Relaxed structures from a DFT study of an adlayer of NH2 on Si-terminated C49-TiSi2(021) (axes a < c < b)

They can include metastable forms and reference structures, such as a clean host or a free molecule. Learned potentials proposed many of the starting structures, and made any amorphous part.

A slab (H32N16Si60Ti30), relaxed in rev-vdW-DF2 with the first 50 atoms held:
138
Lattice="11.7086 0 0 -1.6479 11.592 0 0 0 25" pbc="T T F"
Si 1.822 2.099 6
Si 10.859 4.418 6
Si 8.188 6.736 6
Si 5.517 9.055 6
Si 2.845 11.373 6
Si 8.806 2.053 6.371
Si 6.135 4.371 6.371
Si 3.464 6.689 6.371
Si 0.793 9.008 6.371
Si 9.83 11.326 6.371
Ti 7.108 0.096 7.026
Ti 4.437 2.414 7.026
Ti 1.766 4.732 7.026
Ti -0.906 7.051 7.026
Ti 8.132 9.369 7.026
Ti 11.299 2.226 7.299
Ti 8.627 4.544 7.299
Ti 5.956 6.863 7.299
Ti 3.285 9.181 7.299
Ti 0.614 11.499 7.299
Si 9.6 0.269 7.954
Si 6.929 2.587 7.954
Si 4.258 4.906 7.954
Si 1.586 7.224 7.954
Si -1.085 9.543 7.954
Si 4.876 0.222 8.325
Si 2.205 2.541 8.325
Si -0.466 4.859 8.325
Si 8.571 7.177 8.325
Si 5.9 9.496 8.325
Si 0.732 0.844 9.162
Si 9.77 3.162 9.162
Si 7.098 5.481 9.162
Si 4.427 7.799 9.162
Si 1.756 10.117 9.162
Si 7.717 0.797 9.533
Si 5.045 3.115 9.533
Si 2.374 5.434 9.533
Si -0.297 7.752 9.533
Si 8.74 10.07 9.533
Ti 3.347 1.158 10.188
Ti 0.676 3.477 10.188
Ti 9.713 5.795 10.188
Ti 7.042 8.114 10.188
Ti 4.371 10.432 10.188
Ti 10.209 0.97 10.46
Ti 7.538 3.289 10.46
Ti 4.866 5.607 10.46
Ti 2.195 7.926 10.46
Ti -0.476 10.244 10.46
Si 5.87 1.341 11.09
Si 3.174 3.671 11.085
Si 0.499 5.974 11.123
Si 9.559 8.308 11.138
Si 6.875 10.62 11.094
Si 2.097 10.542 11.435
Si 1.051 1.224 11.477
Si 10.186 3.586 11.465
Si 7.449 5.883 11.47
Si 4.787 8.211 11.467
Si 8.716 1.913 12.263
Si 6.06 4.218 12.396
Si 3.329 6.579 12.426
Si 0.636 8.922 12.4
Si 9.754 11.225 12.588
Si 4.066 1.835 12.715
Si 7.633 8.783 12.733
Si 1.221 4.212 12.807
Si 10.284 6.456 12.773
Si 4.928 11.128 12.758
Ti 3.225 9.199 13.218
Ti 8.626 4.417 13.271
Ti 5.833 6.75 13.296
Ti 0.637 11.444 13.304
Ti 11.242 2.175 13.395
Ti 6.566 2.047 13.549
Ti 3.786 4.329 13.513
Ti 1.101 6.728 13.548
Ti 7.356 11.337 13.539
Ti 10.087 8.945 13.817
Si 2.133 2.322 13.942
Si 8.274 6.818 14.095
Si 5.688 9.24 14.084
Si 4.703 0.064 14.275
Si -0.658 4.748 14.349
Si 8.918 2.081 14.686
Si 1.375 9.423 14.976
H -0.125 7.23 15.127
Si 3.556 7.766 15.096
N 5.512 5.465 15.213
N -0.087 8.289 15.221
Si 7.088 4.486 15.285
N 2.92 3.231 15.374
N 6.469 10.28 15.406
Si 1.006 0.154 15.477
H 4.731 4.862 15.539
N 2.307 6.482 15.524
N 8.979 7.678 15.512
N -0.022 1.672 15.58
N 6.21 2.893 15.585
N 9.751 10.471 15.614
H 8.817 10.907 15.615
H 2.661 5.55 15.76
H 3.449 2.535 15.926
H 5.474 6.241 15.903
H 5.815 10.894 15.902
N 4.796 0.469 16.035
H 0.525 2.427 16.008
H 5.263 2.897 15.967
H 2.232 3.661 16.005
N -0.644 4.917 16.139
H 9.597 7.075 16.071
H 8.283 8.094 16.138
H 7.045 9.789 16.096
H 10.827 1.641 16.165
H 6.797 2.359 16.236
H -0.309 8.371 16.224
H 1.785 6.829 16.345
H 5.726 0.686 16.399
N 9.024 2.081 16.517
H 9.82 9.946 16.495
H 0.202 5.226 16.621
H 2.767 11.279 16.58
H 10.605 4.173 16.674
N 4.412 7.783 16.668
N 1.719 9.39 16.757
N 7.707 4.813 16.923
H 5.059 8.548 16.858
H 8.712 1.23 16.993
H 8.693 2.917 17.021
H 8.527 5.412 16.998
H 2.684 9.461 17.078
N 1.657 0.12 17.158
H 2.585 0.544 17.24
H 1.094 9.977 17.328
H 3.897 7.53 17.514
H 7.063 4.991 17.697
H 1.045 0.562 17.852

A slab (H32N16Si60Ti30), relaxed in rev-vdW-DF2 with the first 50 atoms held:
138
Lattice="11.7086 0 0 -1.6479 11.592 0 0 0 25" pbc="T T F"
Si 1.822 2.099 6
Si 10.859 4.418 6
Si 8.188 6.736 6
Si 5.517 9.055 6
Si 2.845 11.373 6
Si 8.806 2.053 6.371
Si 6.135 4.371 6.371
Si 3.464 6.689 6.371
Si 0.793 9.008 6.371
Si 9.83 11.326 6.371
Ti 7.108 0.096 7.026
Ti 4.437 2.414 7.026
Ti 1.766 4.732 7.026
Ti -0.906 7.051 7.026
Ti 8.132 9.369 7.026
Ti 11.299 2.226 7.299
Ti 8.627 4.544 7.299
Ti 5.956 6.863 7.299
Ti 3.285 9.181 7.299
Ti 0.614 11.499 7.299
Si 9.6 0.269 7.954
Si 6.929 2.587 7.954
Si 4.258 4.906 7.954
Si 1.586 7.224 7.954
Si -1.085 9.543 7.954
Si 4.876 0.222 8.325
Si 2.205 2.541 8.325
Si -0.466 4.859 8.325
Si 8.571 7.177 8.325
Si 5.9 9.496 8.325
Si 0.732 0.844 9.162
Si 9.77 3.162 9.162
Si 7.098 5.481 9.162
Si 4.427 7.799 9.162
Si 1.756 10.117 9.162
Si 7.717 0.797 9.533
Si 5.045 3.115 9.533
Si 2.374 5.434 9.533
Si -0.297 7.752 9.533
Si 8.74 10.07 9.533
Ti 3.347 1.158 10.188
Ti 0.676 3.477 10.188
Ti 9.713 5.795 10.188
Ti 7.042 8.114 10.188
Ti 4.371 10.432 10.188
Ti 10.209 0.97 10.46
Ti 7.538 3.289 10.46
Ti 4.866 5.607 10.46
Ti 2.195 7.926 10.46
Ti -0.476 10.244 10.46
Si 5.86 1.342 11.09
Si 3.18 3.664 11.086
Si 0.492 5.977 11.136
Si 9.553 8.308 11.132
Si 6.873 10.611 11.097
Si 1.056 1.246 11.474
Si 10.165 3.591 11.477
Si 7.471 5.875 11.47
Si 4.781 8.208 11.453
Si 2.12 10.535 11.455
Si 8.673 1.88 12.208
Si 6.072 4.24 12.431
Si 3.314 6.566 12.375
Si 0.667 8.905 12.366
Si 9.736 11.261 12.551
Si 4.058 1.814 12.754
Si 1.222 4.213 12.807
Si 10.264 6.486 12.806
Si 7.657 8.759 12.77
Si 4.913 11.092 12.757
Ti 5.84 6.752 13.222
Ti 8.616 4.436 13.33
Ti 3.236 9.099 13.262
Ti 0.612 11.459 13.303
Ti 11.221 2.179 13.376
Ti 6.536 2.034 13.541
Ti 3.784 4.342 13.502
Ti 1.122 6.728 13.584
Ti 7.356 11.299 13.55
Ti 10.166 9.029 13.688
Si 2.12 2.331 13.971
Si 5.677 9.217 14.102
Si 8.251 6.836 14.229
Si -0.657 4.719 14.338
Si 3.042 11.515 14.266
Si 8.888 2.026 14.57
Si 1.229 9.449 14.898
N 4.758 6.032 15.096
H -0.303 7.196 15.051
Si 3.677 7.552 15.235
N -0.212 8.235 15.198
N 2.819 3.319 15.394
N 6.473 10.242 15.416
Si 0.992 0.17 15.478
H 4.209 5.224 15.454
N -0.126 1.624 15.586
N 6.138 2.903 15.583
Si 7.579 4.017 15.632
N 2.169 6.534 15.634
N 9.739 10.416 15.59
H 8.799 10.838 15.648
H 5.238 3.365 15.735
H 5.582 5.996 15.733
H 2.045 3.781 15.891
N 8.605 7.41 15.912
H 5.856 10.923 15.875
N 5.23 0.215 15.994
H 8.679 8.427 15.988
H 10.731 1.383 16.105
H 6.13 2.025 16.128
H 0.261 2.448 16.067
H 3.268 2.705 16.086
H 2.367 5.625 16.066
H 6.984 9.713 16.129
N -0.416 4.723 16.155
H -0.352 8.358 16.211
H 1.595 7.05 16.311
H 9.471 7.018 16.293
H 3.694 10.893 16.445
H 4.485 0.685 16.527
N 8.688 2.693 16.459
H 0.226 5.425 16.531
H 9.878 9.941 16.494
H 10.417 4.811 16.68
N 1.47 9.571 16.701
H 9.561 3.064 16.849
N 7.059 5.134 16.892
N 4.11 8.104 16.888
H 4.828 8.828 16.933
H 1.782 10.515 16.936
H 7.527 6.046 16.954
H 2.249 8.974 17.026
N 1.621 0.359 17.148
H 8.262 2.061 17.151
H 4.351 7.377 17.569
H 0.247 11.099 17.641
H 1.011 0.91 17.756
H 6.728 4.792 17.796

A slab (H32N16Si60Ti30), relaxed in rev-vdW-DF2 with the first 50 atoms held:
138
Lattice="11.7086 0 0 -1.6479 11.592 0 0 0 25" pbc="T T F"
Si 1.822 2.099 6
Si 10.859 4.418 6
Si 8.188 6.736 6
Si 5.517 9.055 6
Si 2.845 11.373 6
Si 8.806 2.053 6.371
Si 6.135 4.371 6.371
Si 3.464 6.689 6.371
Si 0.793 9.008 6.371
Si 9.83 11.326 6.371
Ti 7.108 0.096 7.026
Ti 4.437 2.414 7.026
Ti 1.766 4.732 7.026
Ti -0.906 7.051 7.026
Ti 8.132 9.369 7.026
Ti 11.299 2.226 7.299
Ti 8.627 4.544 7.299
Ti 5.956 6.863 7.299
Ti 3.285 9.181 7.299
Ti 0.614 11.499 7.299
Si 9.6 0.269 7.954
Si 6.929 2.587 7.954
Si 4.258 4.906 7.954
Si 1.586 7.224 7.954
Si -1.085 9.543 7.954
Si 4.876 0.222 8.325
Si 2.205 2.541 8.325
Si -0.466 4.859 8.325
Si 8.571 7.177 8.325
Si 5.9 9.496 8.325
Si 0.732 0.844 9.162
Si 9.77 3.162 9.162
Si 7.098 5.481 9.162
Si 4.427 7.799 9.162
Si 1.756 10.117 9.162
Si 7.717 0.797 9.533
Si 5.045 3.115 9.533
Si 2.374 5.434 9.533
Si -0.297 7.752 9.533
Si 8.74 10.07 9.533
Ti 3.347 1.158 10.188
Ti 0.676 3.477 10.188
Ti 9.713 5.795 10.188
Ti 7.042 8.114 10.188
Ti 4.371 10.432 10.188
Ti 10.209 0.97 10.46
Ti 7.538 3.289 10.46
Ti 4.866 5.607 10.46
Ti 2.195 7.926 10.46
Ti -0.476 10.244 10.46
Si 5.868 1.335 11.089
Si 3.182 3.666 11.078
Si 0.491 5.985 11.143
Si 9.558 8.304 11.133
Si 6.869 10.619 11.094
Si 1.06 1.254 11.469
Si 10.175 3.582 11.462
Si 7.478 5.88 11.475
Si 4.781 8.207 11.454
Si 2.13 10.537 11.453
Si 8.705 1.92 12.277
Si 6.085 4.232 12.424
Si 3.316 6.579 12.399
Si 0.675 8.912 12.357
Si 9.733 11.275 12.528
Si 4.056 1.813 12.72
Si 7.658 8.78 12.732
Si 1.228 4.224 12.799
Si 10.268 6.499 12.822
Si 4.906 11.104 12.779
Ti 5.853 6.751 13.227
Ti 8.672 4.448 13.319
Ti 3.245 9.108 13.271
Ti 0.621 11.46 13.282
Ti 11.232 2.184 13.387
Ti 6.527 2.025 13.523
Ti 3.788 4.337 13.492
Ti 7.353 11.316 13.541
Ti 1.101 6.761 13.611
Ti 10.167 9.053 13.662
Si 2.133 2.33 13.949
Si 5.699 9.219 14.085
Si 8.265 6.931 14.253
Si 3.032 11.577 14.284
Si -0.594 4.735 14.372
Si 8.856 2.043 14.735
Si 1.233 9.421 14.901
H -0.359 7.156 15.044
N 4.781 6.063 15.127
N -0.292 8.209 15.169
Si 7.425 4.157 15.328
Si 3.684 7.587 15.261
Si 0.988 0.154 15.447
N 2.838 3.297 15.373
N 6.63 10.133 15.388
N -0.067 1.638 15.545
N 6.001 3.045 15.486
H 5.066 3.458 15.524
H 4.216 5.262 15.473
N 9.745 10.438 15.541
H 8.806 10.858 15.586
N 2.176 6.595 15.661
H 5.563 6.09 15.797
H 7.283 9.467 15.842
H 2.074 3.762 15.89
N 8.384 7.584 15.942
N 4.982 0.331 16.037
H 0.447 2.414 15.982
H 3.326 2.668 16.027
H 10.791 1.553 16.14
N -0.206 4.572 16.143
H 2.299 5.674 16.093
H 6.08 10.629 16.094
H 5.987 0.372 16.242
H -0.347 8.321 16.192
H 6.024 2.368 16.258
H 1.628 7.164 16.324
H 9.319 7.542 16.358
H 9.817 9.867 16.392
N 9.018 1.918 16.576
H 0 5.438 16.648
H 7.744 7.091 16.574
H 2.952 11.134 16.578
H 10.791 4.055 16.672
N 1.517 9.402 16.668
N 4.18 8.158 16.887
H 4.976 8.795 16.92
H 8.604 1.072 16.976
N 7.473 4.737 16.993
H 2.455 9.188 17.031
N 1.653 0.183 17.116
H 2.615 0.527 17.175
H 8.797 2.714 17.18
H 0.974 10.053 17.247
H 8.278 5.252 17.347
H 4.271 7.469 17.638
H 6.923 4.322 17.746
H 1.083 0.693 17.795

A slab (H32N16Si60Ti30), relaxed in rev-vdW-DF2 with the first 50 atoms held:
138
Lattice="11.7086 0 0 -1.6479 11.592 0 0 0 25" pbc="T T F"
Si 1.822 2.099 6
Si 10.859 4.418 6
Si 8.188 6.736 6
Si 5.517 9.055 6
Si 2.845 11.373 6
Si 8.806 2.053 6.371
Si 6.135 4.371 6.371
Si 3.464 6.689 6.371
Si 0.793 9.008 6.371
Si 9.83 11.326 6.371
Ti 7.108 0.096 7.026
Ti 4.437 2.414 7.026
Ti 1.766 4.732 7.026
Ti -0.906 7.051 7.026
Ti 8.132 9.369 7.026
Ti 11.299 2.226 7.299
Ti 8.627 4.544 7.299
Ti 5.956 6.863 7.299
Ti 3.285 9.181 7.299
Ti 0.614 11.499 7.299
Si 9.6 0.269 7.954
Si 6.929 2.587 7.954
Si 4.258 4.906 7.954
Si 1.586 7.224 7.954
Si -1.085 9.543 7.954
Si 4.876 0.222 8.325
Si 2.205 2.541 8.325
Si -0.466 4.859 8.325
Si 8.571 7.177 8.325
Si 5.9 9.496 8.325
Si 0.732 0.844 9.162
Si 9.77 3.162 9.162
Si 7.098 5.481 9.162
Si 4.427 7.799 9.162
Si 1.756 10.117 9.162
Si 7.717 0.797 9.533
Si 5.045 3.115 9.533
Si 2.374 5.434 9.533
Si -0.297 7.752 9.533
Si 8.74 10.07 9.533
Ti 3.347 1.158 10.188
Ti 0.676 3.477 10.188
Ti 9.713 5.795 10.188
Ti 7.042 8.114 10.188
Ti 4.371 10.432 10.188
Ti 10.209 0.97 10.46
Ti 7.538 3.289 10.46
Ti 4.866 5.607 10.46
Ti 2.195 7.926 10.46
Ti -0.476 10.244 10.46
Si 5.868 1.343 11.09
Si 3.176 3.666 11.085
Si 0.497 5.974 11.12
Si 9.56 8.311 11.14
Si 6.876 10.622 11.096
Si 2.092 10.539 11.434
Si 1.048 1.225 11.479
Si 10.183 3.587 11.467
Si 7.455 5.881 11.466
Si 4.791 8.207 11.46
Si 8.712 1.914 12.269
Si 6.06 4.217 12.39
Si 3.334 6.575 12.416
Si 0.633 8.917 12.406
Si 9.751 11.23 12.594
Si 4.073 1.823 12.737
Si 7.636 8.792 12.732
Si 1.22 4.208 12.79
Si 10.292 6.463 12.781
Si 4.924 11.123 12.754
Ti 3.225 9.175 13.203
Ti 8.621 4.423 13.275
Ti 5.849 6.749 13.272
Ti 0.645 11.45 13.313
Ti 11.232 2.181 13.399
Ti 3.785 4.331 13.503
Ti 1.111 6.712 13.537
Ti 6.557 2.053 13.555
Ti 7.347 11.338 13.551
Ti 10.09 8.958 13.828
Si 2.131 2.329 13.936
Si 8.28 6.831 14.09
Si 5.683 9.232 14.08
Si -0.661 4.752 14.345
Si 3.067 11.584 14.277
Si 8.896 2.087 14.696
Si 1.319 9.489 14.964
N 5.492 5.522 15.199
H -0.087 7.273 15.226
Si 3.463 7.863 15.155
Si 7.064 4.531 15.272
N -0.084 8.324 15.285
N 2.825 3.313 15.372
N 6.444 10.276 15.406
Si 1.032 0.223 15.489
H 4.707 4.929 15.53
N 2.29 6.495 15.541
N 8.977 7.694 15.514
N -0.022 1.711 15.596
N 6.164 2.94 15.587
N 9.772 10.511 15.617
H 8.845 10.963 15.615
H 2.726 5.583 15.715
H 2.061 3.809 15.848
H 5.206 2.989 15.944
H 5.458 6.313 15.87
H 5.756 10.837 15.921
N 5.062 0.184 16.037
H 0.506 2.477 16.027
H 3.223 2.672 16.074
N -0.667 4.939 16.143
H 9.588 7.082 16.071
H 8.275 8.104 16.137
H 7.035 9.784 16.083
H 5.794 0.86 16.244
H 10.823 1.66 16.173
H -0.422 8.478 16.244
H 6.737 2.454 16.287
H 1.725 6.703 16.377
N 9.003 2.099 16.525
H 9.822 10.01 16.515
H 4.223 0.459 16.566
H 0.197 5.183 16.634
H 10.557 4.199 16.663
N 4.372 7.841 16.686
N 1.68 9.592 16.756
N 7.673 4.848 16.917
H 4.935 8.667 16.893
H 8.679 1.252 16.999
H 8.674 2.938 17.024
H 8.498 5.44 16.997
H 2.599 9.999 16.963
N 1.806 0.413 17.078
H 1.565 8.731 17.295
H 0.68 11.171 17.381
H 3.905 7.52 17.536
H 7.022 5.042 17.683
H 1.205 0.755 17.832

A slab (H34N17Si60Ti30), relaxed in rev-vdW-DF2 with the first 50 atoms held:
141
Lattice="11.7086 0 0 -1.6479 11.592 0 0 0 25" pbc="T T F"
Si 1.822 2.099 6
Si 10.859 4.418 6
Si 8.188 6.736 6
Si 5.517 9.055 6
Si 2.845 11.373 6
Si 8.806 2.053 6.371
Si 6.135 4.371 6.371
Si 3.464 6.689 6.371
Si 0.793 9.008 6.371
Si 9.83 11.326 6.371
Ti 7.108 0.096 7.026
Ti 4.437 2.414 7.026
Ti 1.766 4.732 7.026
Ti -0.906 7.051 7.026
Ti 8.132 9.369 7.026
Ti 11.299 2.226 7.299
Ti 8.627 4.544 7.299
Ti 5.956 6.863 7.299
Ti 3.285 9.181 7.299
Ti 0.614 11.499 7.299
Si 9.6 0.269 7.954
Si 6.929 2.587 7.954
Si 4.258 4.906 7.954
Si 1.586 7.224 7.954
Si -1.085 9.543 7.954
Si 4.876 0.222 8.325
Si 2.205 2.541 8.325
Si -0.466 4.859 8.325
Si 8.571 7.177 8.325
Si 5.9 9.496 8.325
Si 0.732 0.844 9.162
Si 9.77 3.162 9.162
Si 7.098 5.481 9.162
Si 4.427 7.799 9.162
Si 1.756 10.117 9.162
Si 7.717 0.797 9.533
Si 5.045 3.115 9.533
Si 2.374 5.434 9.533
Si -0.297 7.752 9.533
Si 8.74 10.07 9.533
Ti 3.347 1.158 10.188
Ti 0.676 3.477 10.188
Ti 9.713 5.795 10.188
Ti 7.042 8.114 10.188
Ti 4.371 10.432 10.188
Ti 10.209 0.97 10.46
Ti 7.538 3.289 10.46
Ti 4.866 5.607 10.46
Ti 2.195 7.926 10.46
Ti -0.476 10.244 10.46
Si 5.867 1.33 11.097
Si 3.208 3.667 11.076
Si 0.482 5.99 11.142
Si 9.532 8.277 11.115
Si 6.879 10.622 11.132
Si 1.055 1.263 11.461
Si 10.128 3.602 11.493
Si 7.537 5.906 11.527
Si 4.791 8.21 11.457
Si 2.106 10.547 11.461
Si 8.719 1.905 12.309
Si 0.628 8.883 12.321
Si 6.096 4.234 12.399
Si 3.383 6.586 12.465
Si 9.734 11.261 12.486
Si 4.053 1.803 12.743
Si 1.336 4.205 12.711
Si 10.312 6.5 12.746
Si 7.644 8.829 12.713
Si 4.928 11.107 12.769
Ti 5.943 6.782 13.233
Ti 3.242 9.127 13.256
Ti 0.553 11.475 13.303
Ti 11.238 2.211 13.368
Ti 6.541 2.012 13.534
Ti 8.633 4.527 13.493
Ti 10.094 8.965 13.528
Ti 3.84 4.337 13.555
Ti 1.141 6.752 13.551
Ti 7.441 11.335 13.689
Si 2.128 2.322 13.981
Si 5.645 9.199 14.112
Si -0.422 4.688 14.254
Si 2.977 11.538 14.274
Si 8.866 2.175 14.735
Si 8.154 7.268 14.678
Si 0.988 9.466 14.73
N 5.037 5.279 15.18
Si 0.645 0.039 15.337
Si 6.695 4.435 15.254
N 9.133 5.848 15.318
H 5.182 6.305 15.35
N 2.716 3.391 15.368
N -0.47 8.505 15.355
N 6.288 10.294 15.412
N 9.013 10.86 15.355
N 6.009 2.772 15.539
H 10.098 6.166 15.46
N -0.051 1.689 15.579
H 2.66 5.801 15.582
H -0.348 7.501 15.557
Si 3.144 8.187 15.581
H 8.96 9.851 15.588
N 2.121 6.668 15.676
H 5.034 2.689 15.829
H 1.893 3.901 15.758
H 5.579 10.872 15.865
H 0.628 2.329 15.999
N -0.046 4.518 16.041
H 4.528 5.055 16.049
N 4.712 0.184 16.1
H 6.879 9.789 16.092
H 8.495 11.278 16.141
H 10.814 1.765 16.18
H 6.604 2.283 16.217
H 3.161 2.908 16.159
H 8.835 5.425 16.206
H -0.748 8.977 16.235
N 7.814 8.044 16.326
H 4.002 0.848 16.426
N 1.907 9.271 16.445
H 5.612 0.491 16.479
H 10.982 3.92 16.527
N 8.982 2.206 16.573
H 0.037 5.38 16.586
H 1.59 6.567 16.55
H 2.382 10.193 16.624
H 6.929 7.739 16.748
N 4.387 7.836 16.826
H 8.672 3.064 17.048
N 7.15 4.766 16.994
H 8.56 7.873 17.01
H 5.031 8.616 16.977
N -0.539 11.073 17.001
H 8.634 1.39 17.086
H 7.173 5.754 17.265
H 1.349 8.991 17.262
H 0.408 11.319 17.297
H 6.533 4.29 17.659
H 4.033 7.536 17.74
H -1.183 11.354 17.748

A slab (H34N17Si60Ti30), relaxed in rev-vdW-DF2 with the first 50 atoms held:
141
Lattice="11.7086 0 0 -1.6479 11.592 0 0 0 25" pbc="T T F"
Si 1.822 2.099 6
Si 10.859 4.418 6
Si 8.188 6.736 6
Si 5.517 9.055 6
Si 2.845 11.373 6
Si 8.806 2.053 6.371
Si 6.135 4.371 6.371
Si 3.464 6.689 6.371
Si 0.793 9.008 6.371
Si 9.83 11.326 6.371
Ti 7.108 0.096 7.026
Ti 4.437 2.414 7.026
Ti 1.766 4.732 7.026
Ti -0.906 7.051 7.026
Ti 8.132 9.369 7.026
Ti 11.299 2.226 7.299
Ti 8.627 4.544 7.299
Ti 5.956 6.863 7.299
Ti 3.285 9.181 7.299
Ti 0.614 11.499 7.299
Si 9.6 0.269 7.954
Si 6.929 2.587 7.954
Si 4.258 4.906 7.954
Si 1.586 7.224 7.954
Si -1.085 9.543 7.954
Si 4.876 0.222 8.325
Si 2.205 2.541 8.325
Si -0.466 4.859 8.325
Si 8.571 7.177 8.325
Si 5.9 9.496 8.325
Si 0.732 0.844 9.162
Si 9.77 3.162 9.162
Si 7.098 5.481 9.162
Si 4.427 7.799 9.162
Si 1.756 10.117 9.162
Si 7.717 0.797 9.533
Si 5.045 3.115 9.533
Si 2.374 5.434 9.533
Si -0.297 7.752 9.533
Si 8.74 10.07 9.533
Ti 3.347 1.158 10.188
Ti 0.676 3.477 10.188
Ti 9.713 5.795 10.188
Ti 7.042 8.114 10.188
Ti 4.371 10.432 10.188
Ti 10.209 0.97 10.46
Ti 7.538 3.289 10.46
Ti 4.866 5.607 10.46
Ti 2.195 7.926 10.46
Ti -0.476 10.244 10.46
Si 5.859 1.358 11.109
Si 3.183 3.659 11.095
Si 0.487 5.969 11.137
Si 9.548 8.281 11.122
Si 6.889 10.605 11.131
Si 2.101 10.583 11.445
Si 1.077 1.272 11.474
Si 10.174 3.569 11.464
Si 7.495 5.902 11.517
Si 4.805 8.213 11.458
Si 8.721 1.856 12.26
Si 6.086 4.284 12.444
Si 3.36 6.597 12.389
Si 0.656 8.935 12.35
Si 9.732 11.256 12.45
Si 4.03 1.866 12.814
Si 1.342 4.158 12.821
Si 7.628 8.767 12.753
Si 4.934 11.135 12.763
Si 10.267 6.503 12.852
Ti 3.204 9.189 13.18
Ti 8.703 4.401 13.32
Ti 0.553 11.455 13.287
Ti 11.242 2.179 13.375
Ti 5.867 6.762 13.367
Ti 6.581 2.092 13.54
Ti 3.793 4.412 13.479
Ti 1.149 6.779 13.513
Ti 10.139 9.003 13.536
Ti 7.439 11.29 13.666
Si 5.627 9.226 14.094
Si 2.156 2.268 14.214
Si -0.465 4.68 14.224
Si 4.669 0.014 14.25
Si 8.159 6.964 14.542
Si 8.878 2.111 14.659
Si 1.199 9.474 14.88
Si 3.79 7.472 14.988
N 8.693 5.374 15.32
N -0.402 8.517 15.289
N 8.965 10.744 15.297
Si -1.087 11.558 15.315
N 6.264 3.263 15.44
Si 5.764 5.062 15.383
N 2.149 6.63 15.442
N -0.197 1.603 15.519
H -0.335 7.505 15.488
N 6.263 10.208 15.46
N 4.045 4.509 15.62
H 8.852 9.754 15.612
H 9.619 5.407 15.769
H 2.053 5.67 15.782
H 7.154 3.144 15.94
N 4.985 0.503 15.969
H 0.526 2.132 16.021
N 2.374 2.289 16.005
H 5.571 2.756 16.008
N -0.148 4.686 15.995
H 5.555 10.743 15.967
H 8.409 11.247 16.004
H 10.67 1.635 16.12
H 3.91 3.597 16.06
H 8.028 5.217 16.101
N 8.297 7.991 16.075
H 6.879 9.692 16.1
H 5.953 0.742 16.205
H 3.59 5.202 16.215
H 1.761 7.275 16.155
H -0.684 8.967 16.179
H 3.194 1.758 16.322
N 8.947 2.307 16.498
H 2.225 3.146 16.541
H 0.069 5.516 16.546
H 9.189 7.799 16.548
H 11.128 3.968 16.579
N 1.705 9.366 16.609
H 7.592 7.599 16.716
N 4.283 7.704 16.715
H 2.982 11.426 16.658
H 5.031 8.388 16.849
H 2.666 9.628 16.82
H 9.042 3.212 16.966
N 6.319 5.481 17.045
N -0.688 11.073 17.021
H 8.417 1.664 17.088
H 1.041 9.777 17.273
H 1.719 0.059 17.394
H 5.785 6.301 17.363
H 3.527 7.904 17.375
H 6.162 4.73 17.726
H -1.484 11.195 17.656
